Relaxed structures from a DFT study of interstitial H in amorphous In-Ga-Zn oxide (In:Ga:Zn = 3:1:1)

They can include metastable forms and reference structures, such as a clean host or a free molecule. Learned potentials proposed many of the starting structures, and made any amorphous part.

A periodic cell (Ga14HIn42O98Zn14, charge +1), relaxed in HSE06:
169
Lattice="12.9744 0 0 0 12.9744 0 0 0 12.9744" pbc="T T T"
Ga 12.006 4.272 0.022
O 3.024 7.811 0.121
O 1.629 0.761 0.321
O 10.095 4.205 0.491
In 1.153 6.878 0.48
O 4.658 0.394 0.603
In 3.37 1.97 0.563
O 8.176 1.548 0.702
O 11.946 2.455 0.688
O 5.197 3.201 0.658
In 10.572 11.713 0.851
O 0.315 5.051 1.071
O 12.426 10.672 1.131
O 6.004 7.511 1.337
In 1.055 12.058 1.307
In 10.033 2.239 1.442
Zn 5.098 5.087 1.412
O 2.498 10.662 1.418
In 6.307 9.64 1.535
Zn 9.037 5.473 1.598
O 11.624 7.385 1.621
In 7.012 2.909 1.774
O 7.056 5.001 1.791
Zn 3.933 7.534 1.829
O 9.577 10.459 2.195
O 10.346 0.27 2.288
O 6.812 11.61 2.308
O 3.552 5.673 2.356
O 1.246 7.681 2.437
In 5.298 12.92 2.448
O 2.813 2.286 2.507
Zn 12.305 5.769 2.645
In 12.656 9.049 2.556
O 4.396 9.223 2.723
O 8.857 3.061 2.929
Zn 6.978 6.818 2.969
O 8.974 6.732 3.054
O 5.926 1.766 3.153
Ga 3.056 10.445 3.217
O 0.486 12.855 3.174
In 2.519 4.124 3.301
In 8.687 12.054 3.256
O 7.142 9.055 3.426
O 3.568 12.305 3.411
In 9.303 8.866 3.626
Zn 11.647 0.459 3.756
O 1.225 10.116 3.828
O 11.197 4.794 3.907
In 2.117 0.936 3.981
O 0.858 5.167 3.953
Zn 1.633 6.9 4.176
O 11.386 8.726 4.155
Zn 5.042 8.512 4.47
O 8.469 0.532 4.718
Ga 5.233 2.413 4.694
O 4.188 3.938 4.711
O 6.015 6.704 4.655
O 11.277 1.983 4.942
In 9.138 2.513 4.912
O 1.459 2.737 4.88
In 9.765 5.928 4.867
O 8.952 10.656 4.865
Ga 0.361 11.37 4.939
O 3.329 7.432 5
O 11.596 11.927 5.001
In 12.584 3.776 5.101
O 3.709 10.243 5.123
Zn 7.076 10.303 5.079
O 3.892 1.306 5.319
Zn 4.19 12.292 5.395
O 9.004 7.787 5.516
O 1.635 12.516 5.642
In 4.387 5.768 5.669
O 8.586 4.426 5.757
O 6.053 11.823 5.799
O 6.654 2.488 5.852
In 2.178 9.049 5.932
O 0.799 7.412 6.037
In 11.823 8.238 6.101
O 6.122 8.977 6.231
In 7.25 7.245 6.399
O 0.373 10.081 6.373
In 10.192 11.295 6.433
In 7.378 0.423 6.525
In 2.845 2.818 6.517
O 11.093 6.318 6.512
Ga 7.088 4.038 6.787
O 2.674 4.969 6.85
In 11.415 1.43 7.081
O 9.296 1.84 7.094
O 12.376 3.287 7.114
O 5.972 5.558 7.089
In 4.933 10.32 7.207
O 8.468 11.828 7.421
Ga 2.072 12.671 7.423
Zn 1.196 6.188 7.531
O 10.907 9.576 7.484
O 3.861 12.159 7.486
O 1.825 1.466 7.706
O 3.247 9.222 7.688
O 11.513 12.448 7.834
O 4.419 3.336 7.905
O 8.135 6.649 8.22
In 10.187 6.205 8.344
O 6.458 0.786 8.431
In 12.763 10.422 8.354
O 7.261 3.603 8.562
Ga 3.387 4.808 8.653
O 12.771 5.725 8.815
O 1.402 11.651 8.812
O 2.71 6.641 8.901
Ga 5.605 2.445 9.115
In 9.142 2.514 9.096
Ga 2.517 8.471 9.147
O 5.855 10.686 9.104
In 12.373 3.729 9.177
O 11.314 1.881 9.3
O 0.695 8.697 9.288
Zn 10.111 9.307 9.334
In 7.767 11.835 9.322
In 4.831 12.614 9.338
O 1.89 3.841 9.439
In 6.624 5.722 9.377
Zn 2.324 1.912 9.538
O 10.233 4.426 9.47
O 4.126 1.458 9.842
O 10.77 7.586 9.753
O 9.104 0.37 10.009
O 4.629 5.098 10.016
In 11.142 12.826 9.983
O 8.546 10.067 10.14
O 11.553 10.723 10.063
In 12.736 7.054 10.387
O 1.014 0.801 10.515
O 5.908 7.5 10.633
Ga 1.825 12.136 10.578
O 3.523 8.851 10.651
O 6.14 2.854 10.868
In 5.805 9.522 10.869
O 3.597 11.797 10.859
O 6.534 12.488 11.02
O 8.634 2.805 11.141
H 7.637 3.037 11.077
O 7.608 5.448 11.145
Ga 1.712 4.255 11.24
In 3.834 6.788 11.232
O 12.965 3.514 11.413
In 9.519 4.934 11.499
O 1.711 6.052 11.499
Ga 4.994 3.895 11.799
In 8.06 0.676 11.855
O 11.467 5.85 11.9
In 12.347 10.115 11.91
O 1.259 10.941 11.871
O 3.113 3.383 12.017
Ga 8.817 10.042 11.98
O 11.677 12.704 12.101
In -0.001 1.414 12.218
O 12.865 8.112 12.217
Zn 5.004 12.185 12.213
O 10.446 9.275 12.422
O 5.059 5.638 12.504
In 6.982 6.919 12.507
O 7.33 9.152 12.538
In 2.972 9.842 12.518
O 8.964 11.791 12.538
O 5.023 10.268 12.73
Ga 10.835 7.459 12.928
O 9.102 6.717 12.965

A periodic cell (Ga14HIn42O98Zn14, charge -1), relaxed in r2SCAN:
169
Lattice="12.9744 0 0 0 12.9744 0 0 0 12.9744" pbc="T T T"
Ga 12.023 4.335 0.035
O 8.925 6.546 0.088
Ga 10.612 7.301 0.074
O 3.136 7.88 0.181
O 1.758 0.753 0.372
O 10.174 4.281 0.446
In 1.267 6.889 0.468
O 7.941 1.357 0.636
O 5.202 3.192 0.605
In 3.489 1.896 0.663
O 11.986 2.536 0.742
O 4.832 0.351 0.841
In 9.926 2.135 0.825
In 10.609 11.723 0.864
O 0.35 5.089 1.06
O 12.415 10.574 1.093
In 1.047 12.005 1.199
O 5.97 7.49 1.285
Zn 5.071 5.116 1.393
O 2.538 10.65 1.418
In 6.388 9.619 1.478
O 11.611 7.342 1.596
Zn 8.964 5.2 1.739
In 6.935 2.84 1.765
Zn 3.984 7.597 1.898
O 6.935 4.947 1.979
O 9.579 10.433 2.129
O 10.276 0.359 2.199
O 6.907 11.593 2.189
O 3.494 5.711 2.28
O 1.237 7.696 2.438
O 8.945 3.117 2.465
O 2.854 2.349 2.562
Zn 12.311 5.719 2.627
In 12.62 9.019 2.554
O 4.444 9.294 2.789
In 5.444 12.859 2.793
O 8.989 6.668 3.009
Zn 6.961 6.795 2.988
O 0.52 12.851 3.087
Ga 3.072 10.487 3.234
In 8.697 12.074 3.196
O 5.954 1.843 3.288
O 7.142 8.872 3.309
In 2.552 4.19 3.369
O 3.538 12.328 3.474
Zn 11.688 0.464 3.598
In 9.228 8.848 3.617
O 11.183 4.648 3.808
O 1.254 10.103 3.874
In 2.118 0.962 3.984
O 0.833 5.221 3.97
O 11.325 8.702 4.122
Zn 1.671 6.926 4.173
In 9.507 2.53 4.329
Zn 5.267 8.613 4.444
O 8.754 0.611 4.699
O 11.512 11.81 4.677
Ga 5.258 2.555 4.819
O 4.199 4.078 4.806
In 9.793 5.926 4.795
O 6.088 6.731 4.803
O 8.856 10.66 4.781
O 11.438 1.918 4.934
O 1.46 2.787 4.896
Ga 0.297 11.394 4.897
O 3.339 7.509 4.984
O 6.136 12.364 5.115
In 12.598 3.829 5.151
O 8.8 4.179 5.315
O 3.691 10.324 5.253
O 3.894 1.389 5.372
O 9.062 7.778 5.536
Zn 4.208 12.335 5.489
Zn 7.147 10.748 5.615
O 1.518 12.572 5.644
In 4.399 5.91 5.861
In 2.046 9.104 5.853
O 6.65 2.619 6.003
O 0.724 7.447 6.009
In 11.73 8.281 6.105
O 6.136 9.236 6.186
O 11.234 6.216 6.337
In 10.154 11.358 6.25
In 7.404 0.671 6.383
O 0.205 10.146 6.371
In 2.825 2.878 6.544
In 7.271 7.367 6.537
Ga 7.937 3.74 6.886
O 2.55 5.024 6.871
In 11.31 1.469 7.147
O 9.168 2.134 7.237
O 12.255 3.332 7.178
O 8.223 11.79 7.172
In 4.644 10.076 7.329
O 10.703 9.625 7.432
Ga 2.01 12.681 7.42
Zn 1.048 6.22 7.513
O 5.573 6.413 7.544
O 3.815 12.092 7.475
O 8.264 5.58 7.556
O 11.359 12.434 7.583
O 1.773 1.488 7.701
O 2.913 9.149 7.732
O 4.401 3.488 7.879
H 7.915 8.271 8.119
In 10.323 5.894 8.159
O 6.392 0.692 8.332
In 12.5 10.601 8.355
O 7.204 3.458 8.634
Ga 3.288 4.903 8.675
Zn 9.335 8.891 8.724
O 12.61 5.723 8.813
O 1.324 11.683 8.824
Ga 5.584 2.406 8.948
O 2.451 6.617 8.966
O 5.763 10.664 9.04
In 6.533 5.538 9.175
Ga 2.187 8.433 9.229
O 0.364 8.757 9.218
In 7.656 11.917 9.183
In 12.439 3.642 9.273
O 11.315 1.721 9.392
In 9.202 2.492 9.357
O 1.812 3.842 9.449
In 4.743 12.55 9.384
Zn 2.295 1.929 9.535
O 10.311 4.322 9.539
O 10.425 7.49 9.467
O 4.097 1.46 9.637
O 8.849 0.453 9.995
O 8.337 10.061 10.039
O 4.545 5.038 10.072
O 11.627 10.984 10.214
In 12.356 7.167 10.316
O 1.047 0.887 10.579
O 3.272 8.854 10.626
Ga 1.74 12.173 10.597
In 10.788 12.841 10.565
O 5.829 7.617 10.706
O 6.075 2.684 10.855
O 7.671 5.618 10.852
In 6.11 9.63 10.873
O 3.525 11.858 10.978
O 6.389 12.477 10.992
Ga 1.795 4.224 11.284
In 3.879 6.871 11.28
O 0.016 3.598 11.446
O 9.083 2.702 11.475
In 9.451 4.876 11.492
In 7.44 1.251 11.624
Ga 4.943 3.856 11.73
O 1.993 5.939 11.682
Ga 9.009 9.953 11.797
O 11.387 5.96 11.87
In 12.397 9.976 11.882
O 3.132 3.182 11.965
O 0.232 8.099 12.029
O 1.209 11.047 11.969
O 9.45 11.682 12.132
O 10.523 8.968 12.208
In 0.161 1.551 12.328
In 6.941 6.906 12.43
Zn 4.991 12.175 12.381
O 11.745 12.972 12.438
O 5.158 5.576 12.472
O 7.517 9.171 12.537
In 3.001 9.876 12.468
O 5.103 10.24 12.685

A periodic cell (Ga14HIn42O98Zn14, charge -1), relaxed in HSE06:
169
Lattice="12.9744 0 0 0 12.9744 0 0 0 12.9744" pbc="T T T"
Ga 11.98 4.349 0.008
Ga 10.585 7.308 0.041
O 8.899 6.548 0.059
O 3.103 7.89 0.209
O 1.731 0.774 0.402
O 10.123 4.262 0.415
In 1.244 6.903 0.44
O 7.967 1.421 0.595
O 5.208 3.179 0.598
In 3.478 1.904 0.667
O 11.969 2.559 0.72
O 4.798 0.35 0.841
In 9.941 2.14 0.895
In 10.612 11.725 0.875
O 0.3 5.127 1.012
O 12.415 10.582 1.086
In 1.054 12.006 1.205
O 5.987 7.495 1.276
Zn 5.093 5.102 1.379
O 2.536 10.656 1.423
In 6.391 9.622 1.482
O 11.531 7.38 1.581
Zn 8.954 5.224 1.718
In 6.944 2.84 1.768
Zn 4.016 7.58 1.885
O 6.947 4.928 1.985
O 10.276 0.344 2.212
O 9.601 10.44 2.155
O 6.905 11.603 2.203
O 3.538 5.699 2.303
O 1.097 7.616 2.448
O 8.95 3.09 2.509
In 12.556 9.018 2.542
O 2.872 2.339 2.573
Zn 12.37 5.781 2.625
O 4.439 9.286 2.789
In 5.434 12.863 2.77
O 8.982 6.661 3.02
Zn 6.965 6.8 3
O 0.543 12.849 3.089
Ga 3.07 10.477 3.239
In 8.695 12.049 3.213
O 5.961 1.83 3.276
O 7.144 8.887 3.299
In 2.611 4.175 3.383
O 3.559 12.312 3.485
Zn 11.702 0.442 3.609
In 9.216 8.84 3.636
O 11.252 4.728 3.831
O 1.262 10.079 3.874
In 2.136 0.947 3.988
O 0.903 5.17 3.974
O 11.309 8.702 4.138
Zn 1.654 6.914 4.183
In 9.479 2.491 4.369
Zn 5.261 8.633 4.458
O 8.758 0.576 4.715
O 11.541 11.79 4.683
Ga 5.276 2.535 4.818
O 4.232 4.067 4.819
In 9.813 5.931 4.795
O 6.062 6.75 4.802
O 8.865 10.654 4.801
O 11.43 1.921 4.917
O 1.479 2.747 4.909
Ga 0.322 11.371 4.905
O 3.32 7.494 4.994
In 12.625 3.792 5.112
O 6.149 12.35 5.152
O 8.859 4.171 5.332
O 3.696 10.299 5.262
O 3.912 1.383 5.375
O 9.01 7.754 5.518
Zn 4.223 12.316 5.493
O 1.543 12.551 5.644
Zn 7.167 10.742 5.658
In 4.392 5.91 5.855
In 2.062 9.087 5.869
O 6.694 2.598 5.968
O 0.724 7.447 6.011
In 11.752 8.301 6.111
O 6.13 9.241 6.218
In 10.17 11.37 6.247
In 7.403 0.649 6.391
O 11.196 6.282 6.369
O 0.229 10.135 6.383
In 2.838 2.865 6.548
In 7.249 7.356 6.535
Ga 7.952 3.728 6.874
O 2.566 5.006 6.873
In 11.334 1.478 7.145
O 9.19 2.125 7.228
O 12.286 3.324 7.155
O 8.248 11.796 7.197
O 10.717 9.645 7.423
In 4.643 10.067 7.356
Ga 2.025 12.67 7.419
O 8.245 5.563 7.545
Zn 1.048 6.206 7.509
O 5.572 6.379 7.531
O 3.825 12.072 7.484
O 11.391 12.449 7.543
O 1.805 1.474 7.7
O 2.919 9.142 7.748
O 4.396 3.472 7.892
H 7.901 8.256 8.112
In 10.281 5.91 8.155
O 6.395 0.683 8.333
In 12.507 10.614 8.355
O 7.199 3.434 8.607
Ga 3.283 4.901 8.679
Zn 9.328 8.91 8.707
O 12.607 5.726 8.818
O 1.325 11.69 8.826
Ga 5.575 2.392 8.948
O 2.438 6.613 8.95
In 6.527 5.474 9.14
O 5.762 10.672 9.066
Ga 2.167 8.421 9.234
O 0.347 8.76 9.216
In 7.66 11.936 9.195
In 9.229 2.483 9.325
In 12.425 3.66 9.256
O 11.329 1.728 9.382
O 10.408 7.5 9.447
In 4.744 12.545 9.386
Zn 2.294 1.924 9.537
O 1.814 3.839 9.456
O 10.306 4.331 9.504
O 4.098 1.441 9.637
O 8.872 0.45 9.997
O 8.335 10.083 10.039
O 4.543 5.057 10.066
O 11.663 11.018 10.219
In 12.315 7.174 10.291
O 1.068 0.881 10.608
Ga 1.74 12.162 10.601
In 10.791 12.848 10.588
O 3.21 8.831 10.657
O 6.054 2.708 10.839
O 7.667 5.681 10.796
O 5.788 7.676 10.77
In 6.126 9.662 10.897
O 3.526 11.852 10.971
O 6.399 12.521 10.995
Ga 1.783 4.228 11.284
In 3.876 6.878 11.297
O 9.025 2.75 11.386
O 0.007 3.602 11.435
In 9.41 4.877 11.46
In 7.441 1.305 11.596
Ga 4.925 3.862 11.73
O 2.018 5.932 11.697
O 11.338 5.954 11.842
Ga 9.014 9.964 11.79
In 12.401 9.973 11.874
O 3.121 3.193 11.981
O 0.184 8.079 12.009
O 1.214 11.035 11.974
O 9.479 11.676 12.143
O 10.521 8.973 12.172
In 0.156 1.56 12.332
O 11.73 0.029 12.449
In 6.931 6.922 12.41
Zn 4.994 12.193 12.367
O 5.166 5.577 12.464
O 7.521 9.207 12.545
In 3.01 9.879 12.481
O 5.103 10.259 12.695

A periodic cell (Ga14HIn42O98Zn14, charge -1), relaxed in r2SCAN:
169
Lattice="12.9744 0 0 0 12.9744 0 0 0 12.9744" pbc="T T T"
Ga 11.997 4.189 0.012
O 9.086 6.68 0.031
O 2.982 7.797 0.089
O 1.602 0.772 0.261
O 4.682 0.441 0.545
In 3.301 1.949 0.487
In 1.08 6.845 0.465
O 8.033 1.579 0.613
O 5.143 3.225 0.639
O 10.122 4.213 0.575
O 11.92 2.392 0.733
O 0.361 4.934 1.044
In 10.517 11.595 0.989
In 0.83 12.039 1.203
In 9.931 2.167 1.317
Zn 5.052 5.153 1.333
O 5.874 7.474 1.263
O 12.346 10.381 1.333
O 2.414 10.744 1.383
In 6.272 9.618 1.482
Zn 9.036 5.442 1.644
O 11.717 7.223 1.565
In 6.942 2.939 1.76
O 7.011 5.047 1.765
Zn 3.777 7.572 1.888
O 9.338 10.404 2.202
O 10.188 0.243 2.332
O 3.5 5.671 2.3
O 6.706 11.598 2.284
O 1.391 7.687 2.395
In 5.24 12.965 2.414
O 2.85 2.246 2.481
Zn 12.229 5.61 2.562
In 12.672 8.873 2.64
O 4.345 9.265 2.685
O 8.802 3.054 2.873
Zn 6.906 6.834 2.922
O 8.934 6.718 3.079
O 5.889 1.789 3.174
In 2.479 4.105 3.209
Ga 3.022 10.483 3.152
O 0.428 12.791 3.17
O 7.049 8.916 3.332
In 8.512 12.036 3.296
O 3.542 12.308 3.42
Zn 11.572 0.434 3.692
In 9.166 8.865 3.663
In 2.078 0.905 3.923
O 11.1 4.746 3.854
O 0.802 5.166 3.873
O 1.287 10.049 3.907
Zn 1.648 6.856 4.126
O 11.291 8.639 4.143
Zn 5.25 8.727 4.423
Ga 5.156 2.456 4.694
O 4.099 3.984 4.698
O 5.988 6.764 4.668
O 8.424 0.531 4.754
O 1.414 2.728 4.79
O 11.245 1.977 4.874
In 9.069 2.549 4.857
In 9.774 5.977 4.875
O 3.312 7.476 4.904
O 8.954 10.657 4.903
Ga 0.343 11.373 4.892
O 11.571 11.898 4.936
In 12.545 3.765 4.987
O 3.8 10.27 5.159
O 3.829 1.327 5.306
Zn 4.204 12.333 5.393
In 4.336 5.836 5.645
O 8.995 7.826 5.581
O 1.605 12.513 5.616
O 6.623 2.578 5.795
O 8.557 4.494 5.76
In 2.16 9.061 5.834
O 0.746 7.413 5.91
Zn 7.373 10.557 5.921
O 6.036 11.976 5.909
In 11.794 8.313 6.104
O 6.196 9.082 6.329
In 7.208 7.261 6.402
O 0.322 10.082 6.372
In 10.232 11.362 6.445
In 2.731 2.855 6.475
O 11.137 6.349 6.503
In 7.364 0.571 6.595
Ga 7.039 4.101 6.766
O 2.576 5.076 6.87
In 11.429 1.521 6.976
O 9.233 1.89 7.013
O 12.447 3.421 7.007
O 5.916 5.607 7.098
Zn 0.909 6.034 7.247
In 4.804 10.345 7.222
O 8.358 11.704 7.376
Ga 2.01 12.694 7.402
O 10.878 9.621 7.529
O 3.799 12.21 7.5
O 3.219 9.088 7.622
O 1.675 1.487 7.657
O 4.36 3.371 7.725
O 11.474 12.513 7.772
O 8.101 6.716 8.237
In 10.153 6.316 8.32
O 6.375 0.912 8.42
In 12.761 10.387 8.411
O 7.218 3.649 8.547
Ga 3.386 4.791 8.649
O 12.814 5.771 8.778
O 1.407 11.613 8.773
O 11.303 1.991 9.027
In 9.145 2.632 9.05
Ga 5.521 2.587 9.098
In 12.351 3.788 9.126
Ga 2.56 8.403 9.142
O 5.803 10.721 9.091
O 3.098 6.607 9.202
O 0.735 8.61 9.206
In 4.811 12.722 9.346
O 1.852 3.853 9.406
O 10.242 4.534 9.364
In 6.619 5.731 9.387
Zn 10.11 9.382 9.401
In 7.729 11.826 9.373
Zn 2.187 1.898 9.51
O 10.812 7.665 9.729
O 8.949 0.478 9.795
O 4.023 1.584 9.752
O 4.803 4.67 9.926
In 11.016 12.964 9.872
O 8.471 10.021 10.133
O 11.531 10.85 10.101
In 12.748 7.056 10.395
O 0.93 0.738 10.456
O 5.877 7.454 10.601
O 3.545 8.932 10.629
Ga 1.802 12.106 10.556
In 5.78 9.5 10.832
O 6.168 2.611 10.928
O 3.586 11.893 10.858
O 6.497 12.568 10.989
O 9.153 2.78 11.14
Ga 1.661 4.226 11.229
O 7.593 5.4 11.162
In 3.796 6.803 11.249
H 11.137 0.985 11.357
O 12.92 3.476 11.376
In 9.509 4.822 11.503
O 1.619 6.03 11.487
In 7.725 1.268 11.563
Ga 5.02 3.815 11.742
O 1.258 10.803 11.733
O 11.457 5.807 11.874
O 3.095 3.389 11.97
Ga 8.813 10.056 11.99
In 12.277 10.168 12.025
In 12.843 1.309 12.182
O 12.842 8.123 12.206
Zn 5.033 12.175 12.208
O 5.024 5.59 12.403
O 10.409 9.174 12.386
O 9.179 11.778 12.4
In 6.982 6.887 12.506
O 7.31 9.135 12.509
In 2.943 9.845 12.525
O 5.004 10.274 12.714
O 12.161 12.327 12.813
Ga 10.825 7.395 12.899

A periodic cell (Ga14HIn42O98Zn14, charge -1), relaxed in HSE06:
169
Lattice="12.9744 0 0 0 12.9744 0 0 0 12.9744" pbc="T T T"
O 9.054 6.698 0.045
O 2.971 7.8 0.105
O 1.576 0.794 0.3
In 3.287 1.948 0.502
In 1.069 6.85 0.455
O 4.63 0.415 0.559
O 8.036 1.611 0.584
O 5.145 3.206 0.629
O 10.105 4.22 0.564
O 11.883 2.392 0.675
O 0.317 4.959 1.018
In 10.523 11.594 1.008
O 5.893 7.479 1.246
In 0.824 12.051 1.221
In 9.924 2.165 1.308
Zn 5.061 5.135 1.315
O 12.345 10.378 1.336
O 2.398 10.754 1.382
In 6.268 9.623 1.471
Zn 9.008 5.455 1.638
O 11.656 7.231 1.568
In 6.941 2.927 1.761
O 6.995 5.021 1.81
Zn 3.811 7.553 1.881
O 9.376 10.408 2.248
O 10.192 0.244 2.335
O 3.511 5.657 2.293
O 6.714 11.602 2.284
O 1.304 7.66 2.396
In 5.24 12.953 2.406
O 2.84 2.25 2.489
Zn 12.227 5.616 2.557
In 12.616 8.863 2.63
O 4.337 9.266 2.673
O 8.803 3.021 2.867
Zn 6.909 6.841 2.929
O 8.93 6.716 3.096
Ga 3.013 10.479 3.141
O 5.88 1.777 3.159
In 2.51 4.101 3.225
O 0.447 12.798 3.179
O 7.051 8.932 3.309
In 8.516 12.022 3.311
O 3.561 12.292 3.432
Zn 11.576 0.414 3.706
In 9.153 8.864 3.687
In 2.093 0.902 3.933
O 11.126 4.774 3.891
O 0.821 5.124 3.861
O 1.303 10.04 3.916
Zn 1.605 6.845 4.125
O 11.283 8.632 4.164
Zn 5.267 8.769 4.419
Ga 5.164 2.445 4.687
O 4.122 3.982 4.691
O 5.956 6.812 4.664
O 8.429 0.525 4.757
In 9.067 2.539 4.845
O 1.431 2.714 4.812
O 11.241 1.977 4.874
In 9.767 5.975 4.887
O 3.27 7.441 4.903
O 8.952 10.657 4.926
Ga 0.367 11.357 4.907
O 11.595 11.87 4.938
In 12.561 3.744 4.978
O 3.827 10.236 5.176
O 3.839 1.323 5.301
Zn 4.217 12.319 5.401
In 4.334 5.835 5.626
O 8.954 7.807 5.575
O 1.623 12.505 5.618
O 8.552 4.477 5.734
O 6.625 2.567 5.788
In 2.177 9.038 5.831
O 0.734 7.403 5.928
O 6.046 11.984 5.93
Zn 7.388 10.572 5.976
In 11.804 8.309 6.112
In 7.177 7.265 6.399
O 6.212 9.096 6.366
O 0.359 10.068 6.383
In 10.247 11.367 6.442
In 2.753 2.845 6.48
O 11.089 6.385 6.533
In 7.373 0.571 6.597
Ga 7.042 4.093 6.751
O 2.599 5.068 6.875
In 11.395 1.555 6.974
O 9.222 1.91 7.011
O 12.432 3.429 6.998
O 5.915 5.593 7.055
In 4.8 10.328 7.24
Zn 0.937 6.027 7.265
O 8.381 11.724 7.393
Ga 2.02 12.693 7.401
O 10.914 9.642 7.515
O 3.801 12.185 7.508
O 3.218 9.073 7.629
O 1.718 1.484 7.662
O 4.368 3.362 7.725
O 11.445 12.559 7.747
O 8.056 6.716 8.232
In 10.094 6.335 8.326
O 6.386 0.911 8.414
In 12.799 10.351 8.416
O 7.222 3.656 8.533
Ga 3.399 4.782 8.651
O 12.861 5.758 8.81
O 1.388 11.633 8.77
O 11.29 2.014 9.023
In 9.141 2.646 9.04
Ga 5.533 2.588 9.091
In 12.321 3.807 9.116
O 5.808 10.718 9.105
O 3.122 6.598 9.22
Ga 2.572 8.381 9.152
O 0.75 8.592 9.213
O 10.229 4.553 9.347
In 4.823 12.726 9.328
O 1.883 3.852 9.414
In 6.606 5.726 9.391
Zn 10.146 9.411 9.398
In 7.732 11.836 9.382
Zn 2.214 1.903 9.516
O 4.052 1.579 9.748
O 10.822 7.675 9.687
O 8.951 0.483 9.8
In 11.008 12.965 9.827
O 4.821 4.662 9.913
O 8.515 10.059 10.127
O 11.57 10.86 10.087
In 12.726 7.059 10.395
O 0.981 0.745 10.487
O 5.862 7.467 10.611
O 3.533 8.922 10.648
Ga 1.812 12.096 10.55
In 5.737 9.504 10.837
O 3.598 11.893 10.826
O 6.176 2.631 10.92
O 6.504 12.589 10.986
O 9.136 2.799 11.113
O 7.617 5.456 11.139
Ga 1.66 4.227 11.223
H 11.162 0.928 11.329
In 3.787 6.801 11.268
O 12.915 3.49 11.359
In 7.719 1.294 11.545
In 9.495 4.819 11.5
O 1.633 6.026 11.502
Ga 5.004 3.802 11.74
O 1.268 10.793 11.724
O 11.418 5.823 11.859
O 3.086 3.378 11.978
Ga 8.82 10.061 11.982
In 12.285 10.174 12.03
In 12.847 1.294 12.174
O 12.847 8.122 12.198
Zn 5.025 12.191 12.189
O 5.024 5.582 12.386
O 10.417 9.168 12.358
O 9.186 11.76 12.443
In 6.982 6.922 12.48
O 7.298 9.162 12.489
In 2.933 9.839 12.545
O 4.987 10.282 12.712
O 12.17 12.319 12.831
Ga 10.794 7.394 12.901
Ga 11.976 4.192 12.96
